Relaxed crystal structures

Sr3SnS4 (Pmmm), relaxed in r2SCAN+rVV10:
{"group": "Pmmm", "cell": {"a": 4.224, "b": 5.961, "c": 8.456}, "sites": [["Sr", "1a", 0, 0, 0], ["Sr", "2t", 0.5, 0.5, 0.2527], ["Sn", "1c", 0, 0, 0.5], ["S", "1e", 0, 0.5, 0], ["S", "1g", 0, 0.5, 0.5], ["S", "2s", 0.5, 0, 0.253]]}

Fe2TiSn (Fm-3m), relaxed in r2SCAN+rVV10:
{"group": "Fm-3m", "cell": {"a": 6.108}, "sites": [["Sn", "4a", 0, 0, 0], ["Ti", "4b", 0.5, 0.5, 0.5], ["Fe", "8c", 0.25, 0.25, 0.25]]}

Ru2HfSn (Fm-3m), relaxed in r2SCAN+rVV10:
{"group": "Fm-3m", "cell": {"a": 6.383}, "sites": [["Sn", "4a", 0, 0, 0], ["Hf", "4b", 0.5, 0.5, 0.5], ["Ru", "8c", 0.25, 0.25, 0.25]]}

Os2HfSn (Fm-3m), relaxed in r2SCAN+rVV10:
{"group": "Fm-3m", "cell": {"a": 6.422}, "sites": [["Sn", "4a", 0, 0, 0], ["Hf", "4b", 0.5, 0.5, 0.5], ["Os", "8c", 0.25, 0.25, 0.25]]}

Os2TiSn (Fm-3m), relaxed in r2SCAN+rVV10:
{"group": "Fm-3m", "cell": {"a": 6.272}, "sites": [["Sn", "4a", 0, 0, 0], ["Ti", "4b", 0.5, 0.5, 0.5], ["Os", "8c", 0.25, 0.25, 0.25]]}

Ti2Ru4SnSi (I41/amd), relaxed in r2SCAN+rVV10:
{"group": "I4_1/amd", "origin": 1, "cell": {"a": 6.107, "c": 12.145}, "sites": [["Sn", "4a", 0, 0, 0], ["Si", "4b", 0, 0, 0.5], ["Ti", "8e", 0, 0, 0.2496], ["Ru", "16f", 0.2641, 0.25, 0.125]]}

Ti2Ru4SnGe (I41/amd), relaxed in r2SCAN+rVV10:
{"group": "I4_1/amd", "origin": 1, "cell": {"a": 6.137, "c": 12.243}, "sites": [["Sn", "4a", 0, 0, 0], ["Ge", "4b", 0, 0, 0.5], ["Ti", "8e", 0, 0, 0.2498], ["Ru", "16f", 0.2599, 0.25, 0.125]]}

Ti5Ru10Sn2Si3 (C2/m), relaxed in r2SCAN+rVV10:
{"group": "C2/m", "cell": {"a": 13.585, "b": 6.07, "c": 9.576, "beta": 135.01}, "sites": [["Si", "2a", 0, 0, 0], ["Si", "4i", 0.3988, 0, 0.5991], ["Sn", "4i", 0.2002, 0, 0.8003], ["Ti", "2b", 0, 0.5, 0], ["Ti", "4i", 0.7015, 0, 0.7998], ["Ti", "4i", 0.8971, 0, 0.597], ["Ru", "8j", 0.0908, 0.25, 0.8935], ["Ru", "8j", 0.198, 0.2431, 0.3024], ["Ru", "4h", 0, 0.264, 0.5]]}

Ti5Fe2Ru8Sn2Si3 (C2/m), relaxed in r2SCAN+rVV10:
{"group": "C2/m", "cell": {"a": 13.495, "b": 6.027, "c": 9.511, "beta": 135.27}, "sites": [["Si", "2a", 0, 0, 0], ["Si", "4i", 0.4022, 0, 0.5974], ["Sn", "4i", 0.194, 0, 0.7906], ["Ti", "2b", 0, 0.5, 0], ["Ti", "4i", 0.6952, 0, 0.7912], ["Ti", "4i", 0.8992, 0, 0.5968], ["Ru", "8j", 0.0922, 0.2507, 0.8939], ["Ru", "8j", 0.1988, 0.2427, 0.3038], ["Fe", "4h", 0, 0.2693, 0.5]]}

Ti5Fe2Ru8Sn2Si3 (Cm), relaxed in r2SCAN+rVV10:
{"group": "Cm", "cell": {"a": 13.454, "b": 6.029, "c": 9.484, "beta": 134.91}, "sites": [["Si", "2a", 0.003, 0, 0.005], ["Si", "2a", 0.3925, 0, 0.5888], ["Si", "2a", 0.6021, 0, 0.3963], ["Sn", "2a", 0.199, 0, 0.7979], ["Sn", "2a", 0.7952, 0, 0.1989], ["Ti", "2a", 0.5023, 0, 0.0044], ["Ti", "2a", 0.6999, 0, 0.7973], ["Ti", "2a", 0.2929, 0, 0.199], ["Ti", "2a", 0.8912, 0, 0.5871], ["Ti", "2a", 0.1047, 0, 0.3979], ["Ru", "4b", 0.0886, 0.2494, 0.8911], ["Ru", "4b", 0.9094, 0.2497, 0.1061], ["Fe", "4b", 0.1961, 0.2404, 0.2994], ["Ru", "4b", 0.8003, 0.2437, 0.6928], ["Ru", "4b", -0.0026, 0.2637, 0.496]]}

Ti5Fe2Ru8Sn2Si3 (I4/mmm), relaxed in r2SCAN+rVV10:
{"group": "I4/mmm", "cell": {"a": 4.251, "c": 30.183}, "sites": [["Si", "2a", 0, 0, 0], ["Ti", "2b", 0, 0, 0.5], ["Si", "4e", 0, 0, 0.4015], ["Ti", "4e", 0, 0, 0.0979], ["Sn", "4e", 0, 0, 0.2016], ["Ti", "4e", 0, 0, 0.3002], ["Fe", "4d", 0, 0.5, 0.25], ["Ru", "8g", 0, 0.5, 0.0488], ["Ru", "8g", 0, 0.5, 0.1464]]}

Ti5Fe2Ru8Sn2Si3 (R-3m), relaxed in r2SCAN+rVV10:
{"group": "R-3m", "cell": {"a": 4.253, "c": 52.192}, "sites": [["Si", "3a", 0, 0, 0], ["Ti", "3b", 0, 0, 0.5], ["Ru", "6c", 0, 0, 0.3498], ["Ti", "6c", 0, 0, 0.6993], ["Ru", "6c", 0, 0, 0.049], ["Si", "6c", 0, 0, 0.3985], ["Ru", "6c", 0, 0, 0.7477], ["Ti", "6c", 0, 0, 0.0983], ["Ru", "6c", 0, 0, 0.4476], ["Sn", "6c", 0, 0, 0.8007], ["Fe", "6c", 0, 0, 0.1498]]}
